Relaxed point defects in Sc2Se3O9 (P63/m)

Each is one defect in a periodic cell, named by the atoms that it adds and removes. Nearby atoms may have rearranged, and its site needn't be the most stable one. Unless it was free, the lattice is the bulk crystal's, which may come from another functional.

One O vacancy (O53Sc12Se18, charge +2), loosely relaxed in r2SCAN:
83
Lattice="8.1879 0 -7.6726 -4.0939 7.0909 -7.6726 4.0939 7.0909 7.6726" pbc="T T T"
Se 3.235 9.165 -9.674
O 5.638 2.664 -9.563
Se 2.752 5.155 -9.63
Se 6.445 6.856 -9.625
O 7.091 10.608 -9.589
O 3.905 10.055 -8.464
O 1.685 5.325 -8.333
O 6.855 5.859 -8.327
O 7.898 2.878 -8.179
O 5.806 12.445 -8.193
O -1.382 6.022 -8.149
Sc 0.014 4.727 -7.35
Sc 8.166 4.719 -7.36
Sc 4.099 11.835 -7.298
O 4.462 4.153 -7.119
O 1.308 8.272 -7.109
O 6.488 8.814 -7.088
O 5.423 1.189 -6.984
O 8.519 11.232 -7.05
O 1.061 3.582 -5.786
Se 5.022 4.969 -5.762
O 0.49 6.166 -5.772
O 8.685 6.244 -5.825
Se 1.742 7.335 -5.752
O 5.095 10.638 -5.784
O 2.569 11.407 -5.77
O 6.699 4.486 -5.731
Se 5.481 8.945 -5.739
Se 9.196 12.065 -5.743
O 4.493 13.241 -5.725
O 9.177 3.623 -5.613
Se 8.918 2.112 -4.936
O 2.384 1.662 -4.535
O 4.422 4.039 -4.492
O 1.224 8.315 -4.49
O 9.607 8.296 -4.475
O 0.257 11.242 -4.455
O 5.532 1.11 -4.363
O 6.56 8.878 -4.449
O 8.575 11.241 -4.408
O -1.903 8.806 -4.291
Sc 0.022 4.694 -4.19
Sc 8.112 5.102 -4.203
Sc 4.104 11.722 -4.166
Sc 4.023 2.286 -3.607
O 8.027 2.947 -3.462
Sc -0.016 9.496 -3.453
Sc 8.246 9.472 -3.492
O 1.747 5.314 -3.269
O -1.318 5.93 -3.291
O 3.732 9.926 -3.294
O 5.826 12.325 -3.3
O -0.258 2.983 -3.152
O 6.65 5.965 -3.192
O 9.772 5.367 -3.145
O 2.824 12.902 -3.123
O 5.748 2.711 -2.061
O 3.145 3.472 -1.957
O 1.449 9.842 -1.951
O 3.612 0.954 -1.894
Se -0.916 2.097 -1.877
Se 2.759 5.181 -1.934
Se 10.888 5.223 -1.879
O -0.46 8.017 -1.92
O 7.786 7.962 -1.906
Se 3.069 9.201 -1.923
O 7.189 10.55 -1.919
Se 2.334 13.936 -1.895
Se 6.396 6.947 -1.821
O 3.73 10.101 -0.664
O 1.703 5.224 -0.617
O 6.812 5.87 -0.585
Sc 4.35 2.436 -0.538
Sc 8.223 9.448 -0.347
Sc -0.024 9.492 -0.334
O 1.416 8.339 0.538
O 6.464 8.842 0.506
O 4.38 4.06 0.599
Se 5.423 8.968 1.822
Se 5.049 4.934 1.899
Se 9.938 7.24 1.943
Se 1.834 7.38 1.85
O 2.634 11.463 1.91

One O vacancy (O53Sc12Se18, charge +1, atomic moments summing to 0.7 μB), loosely relaxed in r2SCAN:
83
Lattice="8.1879 0 -7.6726 -4.0939 7.0909 -7.6726 4.0939 7.0909 7.6726" pbc="T T T"
O 5.608 2.704 -9.555
Se 2.738 5.178 -9.584
Se 6.376 6.856 -9.623
Se 3.223 9.223 -9.637
O 7.113 10.557 -9.632
O 1.657 5.344 -8.294
O 6.773 5.893 -8.295
O 3.734 10.004 -8.236
O -1.413 6.016 -8.131
Sc 8.141 4.768 -7.355
Sc -0.013 4.729 -7.317
Sc 4.098 11.817 -7.323
O 4.428 4.137 -7.069
O 6.481 8.835 -7.067
O 8.494 11.204 -7.065
O 5.456 1.195 -7.03
O 1.142 8.318 -6.951
O 1.028 3.583 -5.762
O 8.639 6.203 -5.783
O 5.122 10.682 -5.76
O 2.585 11.476 -5.752
Se 9.152 12.039 -5.752
Se 5.861 0.205 -5.727
O 6.706 4.396 -5.748
Se 5.061 4.961 -5.744
O 0.437 6.158 -5.71
Se 1.722 7.302 -5.721
Se 5.451 8.979 -5.737
O 4.543 13.26 -5.747
O -1.566 8.786 -4.664
O 2.379 1.723 -4.463
O 9.545 8.309 -4.476
O 5.45 1.157 -4.392
O 4.43 4.099 -4.437
O 6.503 8.875 -4.423
O 0.34 11.228 -4.406
O 8.516 11.227 -4.418
O 1.403 8.219 -4.347
Sc -0.025 4.678 -4.172
Sc 8.183 4.816 -4.185
Sc 4.118 11.789 -4.169
Sc 4.048 2.34 -3.533
Sc 0.026 9.449 -3.48
Sc 8.199 9.458 -3.481
O 1.7 5.283 -3.269
O 9.921 5.369 -3.29
O -1.385 5.881 -3.254
O 3.748 10.009 -3.263
O 5.825 12.383 -3.259
O -0.303 2.933 -3.186
O 7.975 3.034 -3.212
O 6.806 5.926 -3.239
O 2.832 12.951 -3.108
O 5.653 2.694 -1.986
Se -0.96 2.099 -1.876
O 3.088 3.509 -1.898
Se 2.719 5.213 -1.933
Se 10.925 5.18 -1.946
Se 6.425 6.888 -1.899
O -0.508 7.995 -1.945
O 7.766 7.981 -1.898
Se 3.108 9.213 -1.921
O 1.47 9.794 -1.93
O 7.155 10.568 -1.893
Se 2.309 13.958 -1.868
O 3.561 0.984 -1.837
O 9.843 5.298 -0.656
O -0.283 2.919 -0.55
O 1.657 5.321 -0.628
O 6.806 5.871 -0.606
O 3.733 10.098 -0.63
Sc 4.314 2.478 -0.474
Sc 8.197 9.449 -0.329
Sc -0.031 9.453 -0.348
O 4.363 4.14 0.642
O 1.366 8.284 0.552
O 6.477 8.84 0.575
Se 1.471 1.985 1.741
O 1.067 3.63 1.881
Se 5.06 4.978 1.948
Se 1.773 7.336 1.886
Se 5.428 8.971 1.886
O 2.593 11.442 1.919

One Sc vacancy (O54Sc11Se18, charge -3), loosely relaxed in r2SCAN:
83
Lattice="8.1879 0 -7.6726 -4.0939 7.0909 -7.6726 4.0939 7.0909 7.6726" pbc="T T T"
Se 6.115 7.072 -9.834
Se 3.168 9.25 -9.625
O 7.103 10.595 -9.634
Se 2.758 5.167 -9.528
Se -1.759 6.888 -9.527
O 5.835 6.394 -8.375
O 3.759 10.077 -8.259
O 1.705 5.25 -8.209
O -1.309 5.945 -8.2
O 5.771 12.393 -8.25
Sc 4.094 11.813 -7.284
Sc 0.001 4.731 -7.225
O 4.416 4.073 -7.138
O 1.356 8.227 -7.136
O 6.534 8.99 -6.976
Se 5.102 4.881 -5.816
Se 1.756 7.315 -5.775
Se 9.167 12.041 -5.774
Se 5.866 0.227 -5.701
O 1.065 3.625 -5.693
O 6.608 4.154 -5.658
O 0.43 6.205 -5.693
O 8.472 6.377 -5.655
Se 5.457 8.98 -5.697
O 5.084 10.673 -5.663
O 2.614 11.527 -5.661
O 4.587 13.238 -5.664
O 2.426 1.689 -4.481
O 4.24 4.111 -4.546
O 1.415 8.367 -4.493
O 9.629 8.44 -4.534
O -1.589 8.718 -4.541
O 8.432 11.218 -4.491
O 5.501 1.177 -4.359
Sc 8.183 4.724 -4.43
O 6.453 8.817 -4.349
O 0.323 11.284 -4.342
Sc 4.099 11.813 -4.1
Sc -0.002 4.728 -4.009
Sc 4.074 2.413 -3.509
Sc -0.033 9.419 -3.506
Sc 8.241 9.438 -3.504
O 7.946 2.981 -3.24
O 9.805 5.383 -3.232
O 6.799 5.795 -3.227
O 5.788 12.435 -3.162
O 2.723 12.962 -3.152
O -0.242 2.956 -3.139
O 1.648 5.41 -3.133
O -1.419 5.823 -3.142
O 3.795 10.046 -3.15
Se 3.065 5.353 -2.164
O 5.624 2.728 -1.966
O 3.167 3.571 -1.951
O 7.733 7.939 -1.959
O 3.64 0.924 -1.932
Se 10.866 5.205 -1.949
Se 6.425 6.802 -1.943
O -0.577 8.048 -1.949
O 9.695 9.649 -1.946
O 1.48 9.784 -1.93
O 7.162 10.562 -1.933
Se 3.106 9.21 -1.848
O -0.264 1.862 -0.697
O 2.633 5.938 -0.702
O 6.845 5.886 -0.571
O 3.7 10.077 -0.526
Sc 4.099 2.421 -0.394
Sc -0.047 9.429 -0.392
Sc 8.23 9.419 -0.395
O 2.45 1.792 0.538
O 1.319 8.318 0.545
O 6.449 8.899 0.545
O 0.389 11.242 0.535
O 4.523 4.025 0.706
O 9.413 8.238 0.687
Se 1.407 1.984 1.86
Se 1.67 7.313 1.864
Se 5.451 9.012 1.9
O 1.278 3.652 2.012
Se 5.057 4.969 1.98
O 2.605 11.453 1.977
Se 3.105 8.853 5.516

One Sc vacancy (O54Sc11Se18, charge -2, atomic moments summing to 0.8 μB), loosely relaxed in r2SCAN:
83
Lattice="8.1879 0 -7.6726 -4.0939 7.0909 -7.6726 4.0939 7.0909 7.6726" pbc="T T T"
Se 6.175 7.083 -9.855
Se 3.159 9.25 -9.626
O 7.115 10.583 -9.63
Se 2.752 5.182 -9.54
O 5.811 6.411 -8.402
O 3.755 10.073 -8.264
O 5.779 12.393 -8.254
O 1.704 5.26 -8.218
O -1.316 5.944 -8.208
Sc 0.001 4.73 -7.254
Sc 4.095 11.816 -7.298
O 4.404 4.075 -7.101
O 1.366 8.222 -7.124
O 6.536 8.983 -6.994
Se 5.095 4.88 -5.779
Se 1.764 7.311 -5.764
Se -2.676 9.069 -5.775
Se 9.163 12.053 -5.769
Se 5.868 0.223 -5.723
O 1.054 3.619 -5.697
O -1.488 4.374 -5.697
O 0.438 6.196 -5.693
Se 5.448 8.98 -5.722
O 5.084 10.673 -5.683
O 2.613 11.526 -5.681
O 4.586 13.24 -5.682
O 6.601 4.154 -5.641
O 8.477 6.384 -5.643
O 2.421 1.698 -4.474
O 4.234 4.119 -4.497
O 1.412 8.353 -4.48
O 9.64 8.444 -4.492
O -1.59 8.706 -4.492
O 8.441 11.223 -4.485
O 5.504 1.17 -4.375
Sc 8.184 4.727 -4.418
O 6.444 8.82 -4.37
O 0.33 11.287 -4.362
Sc -0.003 4.722 -4.076
Sc 4.098 11.814 -4.118
Sc 4.093 2.374 -3.511
Sc 8.197 9.442 -3.51
Sc -0.008 9.455 -3.507
O 7.936 2.98 -3.242
O 9.814 5.378 -3.233
O 6.802 5.807 -3.228
O 3.786 10.047 -3.164
O 5.788 12.431 -3.176
O 2.727 12.969 -3.164
O -0.234 2.962 -3.138
O 1.635 5.403 -3.131
O -1.414 5.811 -3.143
Se 3.043 5.293 -2.182
O 5.609 2.723 -1.96
O 7.735 7.958 -1.955
O 3.624 0.929 -1.928
O 3.121 3.553 -1.941
Se 10.873 5.199 -1.95
Se 6.428 6.813 -1.944
O -0.539 8.014 -1.941
Se 3.115 9.207 -1.861
O 9.7 9.686 -1.942
O 1.481 9.77 -1.926
O 7.176 10.576 -1.93
Se 2.324 13.971 -1.865
O -0.258 1.828 -0.701
O 2.652 5.943 -0.727
O 6.842 5.896 -0.576
O 3.705 10.072 -0.537
Sc 4.108 2.388 -0.371
Sc 8.202 9.431 -0.372
Sc -0.026 9.452 -0.371
O 0.388 11.253 0.541
O 2.461 1.779 0.576
O 1.325 8.329 0.574
O 6.441 8.894 0.552
O 4.515 4.025 0.686
O 9.417 8.248 0.674
Se 1.673 7.323 1.894
Se 5.446 9.003 1.906
O 1.285 3.646 2.03
Se 5.061 4.971 1.954
Se 3.075 8.904 5.516

One Se vacancy (O54Sc12Se17, charge -4), loosely relaxed in r2SCAN:
83
Lattice="8.1879 0 -7.6726 -4.0939 7.0909 -7.6726 4.0939 7.0909 7.6726" pbc="T T T"
O -0.255 7.905 -9.761
O 5.59 2.794 -9.627
Se 2.653 5.294 -9.621
Se 6.479 6.877 -9.582
Se 3.216 9.258 -9.548
O 7.062 10.525 -9.51
Se 6.84 12.239 -9.51
Se -1.769 7.106 -9.309
O 1.695 5.382 -8.234
O 6.758 5.922 -8.111
O 3.749 10.021 -8.126
O -1.673 8.208 -7.789
Sc -0.03 4.692 -7.355
Sc 8.281 4.725 -7.337
Sc 3.979 11.87 -7.308
O 4.377 4.074 -6.959
O 1.345 8.286 -6.94
O 6.55 9.022 -6.918
O 1.028 3.525 -5.821
O 6.726 4.335 -5.772
O 8.524 6.478 -5.786
O 2.446 11.588 -5.777
Se 9.195 12.158 -5.778
Se 5.143 4.963 -5.727
O 0.444 6.106 -5.744
Se 1.751 7.246 -5.676
Se 5.412 9.161 -5.685
O 5.055 10.839 -5.721
O 2.57 1.826 -4.564
O 5.602 1.247 -4.545
O 0.195 10.865 -4.531
O 8.479 11.361 -4.46
Sc 8.394 4.671 -4.352
O 9.554 8.425 -4.374
O 4.54 4.186 -4.344
O 1.359 8.122 -4.299
O 6.401 9.04 -4.315
Sc 0.017 4.655 -4.168
Sc 3.799 12.023 -4.113
O -1.747 8.053 -3.622
Sc 4.213 2.341 -3.501
Sc 8.177 9.587 -3.495
O -0.295 2.779 -3.365
O 1.832 5.203 -3.409
O 6.896 6.028 -3.42
Sc -0.256 9.146 -3.399
O 3.65 10.114 -3.321
O 10.017 5.407 -3.223
O 5.654 12.446 -3.217
O 2.549 13.074 -3.181
O 7.932 3.127 -3.084
O -1.119 5.623 -2.942
Se 6.45 6.91 -2.082
Se -0.98 2.115 -1.96
O 3.081 3.414 -1.981
Se 2.814 5.127 -2.033
O 7.743 8.08 -1.969
Se 3.057 9.261 -1.993
O 5.649 2.647 -1.892
O 1.452 9.851 -1.887
O 7.165 10.696 -1.914
O -0.289 7.901 -1.604
O 1.747 5.394 -0.77
O 6.831 5.891 -0.775
O -0.277 3.002 -0.743
O 3.83 10.028 -0.687
O 2.757 12.851 -0.661
O 9.796 5.323 -0.585
Sc 3.997 2.182 -0.372
Sc 8.2 9.518 -0.387
Sc 0.031 9.481 -0.293
O 4.327 4.049 0.514
O 9.562 8.286 0.495
O 6.494 8.816 0.487
O 0.317 11.355 0.582
O 1.53 8.514 0.692
O 1.086 3.948 1.828
Se 9.932 7.302 1.82
Se 4.807 4.803 1.938
O 8.513 6.313 1.888
Se 5.53 8.945 1.87
O 2.59 11.454 1.924
Se 1.736 7.425 1.975

One Se vacancy (O54Sc12Se17, charge -3, atomic moments summing to 0.8 μB), loosely relaxed in r2SCAN:
83
Lattice="8.1879 0 -7.6726 -4.0939 7.0909 -7.6726 4.0939 7.0909 7.6726" pbc="T T T"
O 6.321 8.083 -11.08
O -0.269 7.886 -9.745
O 5.589 2.797 -9.623
Se 2.642 5.296 -9.624
Se 6.65 6.892 -9.622
Se 3.22 9.26 -9.551
O 7.089 10.541 -9.502
Se 6.833 12.264 -9.51
Se -1.786 7.087 -9.303
O 1.697 5.391 -8.228
O 6.658 5.999 -8.139
O 3.746 10.007 -8.12
O -1.692 8.2 -7.774
Sc -0.025 4.675 -7.373
Sc 8.307 4.722 -7.288
Sc 3.961 11.868 -7.32
O 4.364 4.059 -6.917
O 1.315 8.304 -6.891
O 6.581 9.034 -6.939
O 1.014 3.475 -5.845
O 6.719 4.407 -5.782
O 8.551 6.479 -5.835
O 2.418 11.584 -5.79
Se 5.108 4.968 -5.688
O 0.454 6.076 -5.749
Se 5.427 9.167 -5.709
O 5.052 10.84 -5.748
Se 1.721 7.253 -5.647
O 2.598 1.818 -4.592
O 0.165 10.8 -4.586
O 5.613 1.216 -4.535
O 9.533 8.431 -4.393
O 8.506 11.391 -4.433
O 4.579 4.165 -4.297
Sc 8.368 4.699 -4.332
O 1.229 8.077 -4.258
O 6.407 9.065 -4.334
Sc 0.085 4.579 -4.202
Sc 3.795 12.023 -4.126
Sc 4.222 2.306 -3.491
Sc 8.174 9.599 -3.491
O 1.865 5.18 -3.433
O 6.909 6.062 -3.441
O 3.612 10.079 -3.392
O -0.288 2.76 -3.339
Sc -0.191 9.243 -3.339
O 10.031 5.398 -3.241
O 5.629 12.414 -3.208
O 2.54 13.053 -3.169
O 7.921 3.167 -3.071
O -1.028 5.644 -2.97
Se 6.45 6.925 -2.092
O 3.07 3.391 -1.978
Se 2.818 5.103 -2.031
O 7.745 8.089 -1.971
Se 3.045 9.255 -2.04
Se -0.985 2.121 -1.926
O 5.649 2.616 -1.883
O 1.434 9.883 -1.925
O 7.173 10.704 -1.904
O -0.158 7.893 -1.613
O 1.71 5.375 -0.799
O 6.828 5.886 -0.802
O 3.824 10.04 -0.757
O -0.312 3.052 -0.726
O 9.78 5.32 -0.603
O 2.744 12.842 -0.646
Sc 3.975 2.168 -0.371
Sc 8.201 9.517 -0.379
Sc 0.067 9.541 -0.252
O 4.302 4.07 0.486
O 9.562 8.283 0.502
O 6.483 8.786 0.459
O 0.326 11.384 0.61
O 1.562 8.537 0.677
O 1.067 3.929 1.842
Se 9.928 7.283 1.816
Se 4.79 4.794 1.915
O 8.498 6.306 1.881
Se 5.545 8.898 1.857
O 2.606 11.434 1.932
Se 1.041 12.175 1.921
Se 1.752 7.446 1.963

One interstitial O atom (O55Sc12Se18, charge -2), loosely relaxed in r2SCAN:
85
Lattice="8.1879 0 -7.6726 -4.0939 7.0909 -7.6726 4.0939 7.0909 7.6726" pbc="T T T"
Se 6.416 6.88 -9.668
Se 2.748 5.192 -9.631
Se -1.719 6.864 -9.479
Se 3.103 9.264 -9.483
O -0.425 7.986 -9.406
O 7.81 3.043 -8.357
O 1.643 5.25 -8.367
O 6.79 5.942 -8.301
O 5.843 12.42 -8.3
O -1.38 5.848 -8.173
O 3.819 10.068 -8.182
Sc 0.001 9.455 -7.579
Sc 0.026 4.664 -7.321
Sc 8.117 4.742 -7.323
Sc 4.14 11.873 -7.322
O 6.508 8.928 -7.168
O 1.652 8.077 -7.147
O 5.48 1.278 -7.018
O 4.336 4.11 -7.013
O 9.116 3.581 -5.753
O 0.535 6.108 -5.752
O 8.561 6.206 -5.773
Se 5.473 9.046 -5.844
O 5.187 10.752 -5.773
O 2.635 11.588 -5.75
Se 5.869 0.305 -5.684
O 1.08 3.551 -5.741
O 6.624 4.382 -5.746
Se 4.987 4.933 -5.68
Se 1.948 7.178 -5.743
Se -2.941 8.914 -5.74
O 0 9.45 -5.733
O 9.547 8.303 -4.524
O 6.515 8.854 -4.525
O 8.503 11.2 -4.53
O 5.43 1.239 -4.352
O 2.446 1.77 -4.342
O 4.399 4.086 -4.347
O 1.644 8.06 -4.327
O -2.029 8.741 -4.32
O 0.392 11.568 -4.326
Sc 0.021 4.722 -4.19
Sc 8.164 4.709 -4.191
Sc 4.091 11.844 -4.189
Sc 0.003 9.452 -3.894
Sc 8.188 9.453 -3.556
Sc 4.094 2.363 -3.258
O -0.356 2.879 -3.322
O 9.82 5.385 -3.259
O -1.4 5.814 -3.258
O 6.76 5.957 -3.319
O 5.881 12.441 -3.331
O 3.857 10.073 -3.247
O 7.759 3.067 -3.134
O 1.646 5.188 -3.128
O 2.87 13.012 -3.124
O -0.445 7.966 -2.054
O -1.068 10.579 -2.055
Se -0.972 2.118 -1.955
Se 10.932 5.179 -1.997
Se 6.408 6.875 -1.953
O 7.707 8.024 -1.959
Se 3.118 9.212 -1.99
O 1.512 9.812 -2.05
O 9.663 9.756 -1.96
O 7.183 10.583 -1.963
Se 2.711 5.144 -1.812
O 5.579 2.732 -1.735
O 3.034 3.463 -1.736
O 6.913 5.899 -0.681
Sc -0.002 9.454 -0.556
O 3.739 10.002 -0.619
O 1.659 5.362 -0.507
Sc 8.185 9.456 -0.353
O 2.073 1.631 0.525
O 4.469 4.48 0.526
O 1.287 8.26 0.505
O 0.385 11.17 0.5
O 6.554 8.8 0.664
Se 1.708 7.306 1.827
Se 1.002 12.007 1.824
Se 5.097 5.186 1.931
O 8.668 6.252 1.928
O 2.625 11.407 1.897
Se 5.514 8.949 1.996

One interstitial O atom (O55Sc12Se18, charge -1, atomic moments summing to 0.8 μB), loosely relaxed in r2SCAN:
85
Lattice="8.1879 0 -7.6726 -4.0939 7.0909 -7.6726 4.0939 7.0909 7.6726" pbc="T T T"
Se 6.404 6.877 -9.672
Se 2.766 5.205 -9.612
Se 3.096 9.257 -9.503
O -0.46 7.999 -9.421
O 1.651 5.295 -8.352
O 7.829 3.041 -8.338
O 6.812 5.953 -8.314
O 5.859 12.405 -8.33
O -1.384 5.858 -8.191
O 3.81 10.07 -8.207
Sc 0.025 4.678 -7.33
Sc 8.118 4.76 -7.325
Sc 4.171 11.863 -7.335
O 6.512 8.909 -7.158
O 1.586 8.192 -7.122
O 5.493 1.279 -7.022
O 4.345 4.129 -7.018
O 8.572 6.202 -5.765
Se 1.903 7.242 -5.75
Se 5.485 9.04 -5.828
O 5.212 10.75 -5.775
O 2.687 11.56 -5.753
Se 5.884 0.305 -5.693
O 1.082 3.581 -5.745
O 9.13 3.582 -5.747
O 6.631 4.399 -5.746
Se 4.991 4.95 -5.686
O 0.521 6.164 -5.748
O -0.247 9.362 -5.736
O 9.551 8.303 -4.505
O 6.528 8.854 -4.511
O 8.519 11.205 -4.517
O 5.429 1.235 -4.361
O 2.43 1.777 -4.353
O 4.4 4.098 -4.355
O 1.592 8.183 -4.368
O -2.044 8.7 -4.359
O 0.482 11.385 -4.349
Sc 0.02 4.723 -4.188
Sc 8.144 4.733 -4.181
Sc 4.144 11.849 -4.184
Sc -0.043 9.413 -3.76
Sc 8.195 9.462 -3.538
Sc 4.092 2.365 -3.308
O -0.351 2.907 -3.304
O 9.856 5.361 -3.294
O -1.402 5.832 -3.271
O 6.77 5.963 -3.288
O 5.904 12.456 -3.316
O 7.752 3.056 -3.157
O 3.847 10.084 -3.247
O 2.88 13.018 -3.15
O 1.648 5.225 -3.122
O -0.46 7.981 -2.061
O -1.06 10.555 -2.064
Se 10.949 5.167 -2.018
Se 3.117 9.221 -1.988
O 1.496 9.796 -2.042
Se -0.968 2.13 -1.944
Se 6.42 6.885 -1.922
O 7.722 8.028 -1.941
O 9.673 9.777 -1.944
O 7.178 10.593 -1.944
O 5.561 2.716 -1.761
Se 2.718 5.151 -1.813
Se 2.354 13.938 -1.836
O 3.024 3.458 -1.75
O 6.915 5.901 -0.652
O 3.723 10.028 -0.623
O 1.689 5.353 -0.488
Sc 0.009 9.452 -0.506
Sc 8.193 9.464 -0.346
Sc 4.039 2.322 -0.044
O 4.554 4.293 0.548
O 1.3 8.255 0.521
O 0.389 11.175 0.514
O 2.053 1.595 0.564
O 6.546 8.816 0.659
Se 1.003 12.02 1.838
Se 1.084 1.841 1.935
Se 5.144 5.071 1.929
O 8.697 6.24 1.917
Se 1.72 7.306 1.851
O 2.634 11.437 1.898
Se 5.502 8.971 1.983

One interstitial Sc atom (O54Sc13Se18, charge +3), loosely relaxed in r2SCAN:
85
Lattice="8.1879 0 -7.6726 -4.0939 7.0909 -7.6726 4.0939 7.0909 7.6726" pbc="T T T"
Se 6.981 12.166 -9.663
O -0.421 7.943 -9.607
Se 7.179 2.066 -9.491
O 5.618 2.831 -9.547
Se 6.362 6.658 -9.501
Se 2.666 5.349 -9.397
Se 3.177 9.35 -9.34
O 5.801 12.227 -8.45
O -1.407 5.911 -8.258
O 6.777 5.818 -8.106
O 1.686 5.403 -8.011
O 3.384 10.082 -7.773
Sc -0.122 4.614 -7.373
Sc 8.265 4.679 -7.289
O -1.627 8.824 -7.04
O 1.494 8.311 -6.91
O 6.518 9.024 -6.935
O 4.472 4.066 -6.816
Se 9.126 12.079 -5.893
Se 6.004 0.315 -5.818
O 0.893 3.477 -5.829
O 8.79 6.161 -5.766
Se 1.714 6.956 -5.795
Se -2.754 8.932 -5.784
O 2.478 11.851 -5.829
O 4.711 13.3 -5.754
O 0.234 6.173 -5.736
O 4.733 10.648 -5.723
O 6.837 4.322 -5.63
Se 5.223 4.966 -5.6
Se 5.477 9.025 -5.634
Sc 2.566 9.732 -5.641
O 0.662 10.51 -4.86
O 2.573 1.841 -4.593
O 8.382 11.359 -4.563
O 5.615 1.264 -4.489
O 1.654 8.083 -4.452
O 9.375 8.403 -4.504
O -1.78 8.627 -4.428
O 4.615 4.234 -4.202
Sc -0.096 4.488 -4.164
O 6.374 9.153 -4.241
Sc 8.326 4.798 -4.125
Sc 4.101 12.094 -4.132
O 3.38 10.088 -3.683
Sc 4.175 2.374 -3.531
Sc -0.096 9.102 -3.469
O 1.676 5.152 -3.405
O 10.211 5.339 -3.414
O 7.012 6.152 -3.402
Sc 8.24 9.658 -3.448
O -0.294 2.742 -3.2
O 2.551 13.024 -3.234
O -1.34 5.661 -3.092
O 5.604 12.45 -2.965
O 8.006 3.378 -2.667
Se 3.108 9.219 -2.188
Se 2.698 5.117 -2.054
O -0.964 10.448 -2.061
O 3.061 3.409 -1.964
Se 6.498 7.016 -2.048
O 1.453 9.594 -2.01
O 5.608 2.6 -1.87
O -0.537 7.844 -1.86
O 7.765 8.179 -1.939
Se 2.273 14.004 -1.874
O 7.23 10.797 -1.802
O 3.832 10.243 -1.087
O 6.909 5.993 -0.761
O 1.643 5.263 -0.749
O -0.278 2.901 -0.546
Sc 4.035 2.308 -0.431
Sc 0.02 9.386 -0.355
Sc 8.206 9.56 -0.302
Sc 8.242 4.961 0.262
O 4.429 4.237 0.405
O 9.577 8.264 0.513
O 6.436 8.856 0.456
O 0.331 11.217 0.454
O 1.43 8.276 0.55
Se 4.809 4.883 1.886
Se 5.51 8.908 1.857
O 2.528 11.376 1.87
O 1.142 3.548 1.99
Se 1.799 7.41 1.955

One interstitial Sc atom (O54Sc13Se18, charge +2, atomic moments summing to 0.7 μB), loosely relaxed in r2SCAN:
85
Lattice="8.1879 0 -7.6726 -4.0939 7.0909 -7.6726 4.0939 7.0909 7.6726" pbc="T T T"
O 5.659 2.838 -9.557
O -0.435 7.94 -9.607
Se 6.957 12.153 -9.6
Se 7.215 2.073 -9.492
Se 2.669 5.342 -9.459
Se 6.366 6.636 -9.517
Se 3.149 9.361 -9.328
O 5.787 12.236 -8.402
O -1.39 5.909 -8.224
O 1.714 5.395 -8.052
O 6.765 5.783 -8.124
O 3.388 10.097 -7.78
Sc -0.071 4.609 -7.394
Sc 8.265 4.685 -7.285
O 5.542 1.247 -7.121
O -1.681 8.79 -7.041
O 1.405 8.365 -6.909
O 6.598 8.898 -6.899
O 4.479 4.089 -6.831
Se 6.057 0.352 -5.796
O 0.921 3.449 -5.844
O 0.267 6.159 -5.757
O 8.809 6.17 -5.765
Se 1.703 7.039 -5.791
Se -2.788 8.924 -5.772
O 2.702 11.819 -5.782
Sc 2.491 9.919 -5.669
O 4.924 10.627 -5.724
O 4.768 13.368 -5.743
O 6.839 4.335 -5.633
Se 5.222 4.974 -5.601
Se 5.519 9.005 -5.614
O 0.549 10.536 -4.831
O 2.619 1.816 -4.634
O 8.431 11.366 -4.55
O 9.442 8.427 -4.516
O 5.677 1.293 -4.448
O 1.567 8.107 -4.432
O -1.811 8.611 -4.42
O 4.612 4.222 -4.215
Sc -0.058 4.493 -4.192
O 6.44 9.07 -4.216
Sc 4.031 12.115 -4.197
Sc 8.324 4.803 -4.11
O 3.367 10.108 -3.696
Sc 4.185 2.362 -3.526
Sc -0.115 9.101 -3.457
Sc 8.255 9.653 -3.456
O 1.706 5.181 -3.432
O 10.194 5.327 -3.37
O 7.006 6.157 -3.415
O -0.234 2.766 -3.181
O 2.522 13.023 -3.194
O -1.313 5.651 -3.109
O 5.602 12.415 -3.003
O 7.98 3.355 -2.696
Se 3.103 9.229 -2.22
Se 2.701 5.104 -2.063
Se 6.525 7.042 -2.056
O 3.017 3.391 -1.997
O 1.444 9.594 -2.016
O -0.996 10.427 -2.017
O 5.58 2.641 -1.851
O -0.538 7.82 -1.853
O 7.837 8.163 -1.942
O 7.264 10.787 -1.826
Se 2.261 13.991 -1.844
O 3.829 10.234 -1.097
O 1.614 5.262 -0.78
O 6.906 5.999 -0.79
O -0.26 2.893 -0.527
Sc 3.996 2.291 -0.429
Sc 0.016 9.364 -0.347
Sc 8.248 9.571 -0.317
Sc 8.174 4.988 0.347
O 4.278 4.2 0.386
O 6.472 8.861 0.42
O 1.475 8.269 0.528
O 0.344 11.191 0.47
Se 5.549 8.882 1.823
Se 0.977 12.063 1.774
Se 4.131 4.828 1.935
Se 1.826 7.417 1.941
O 2.565 11.359 1.857
O 1.141 3.549 1.995
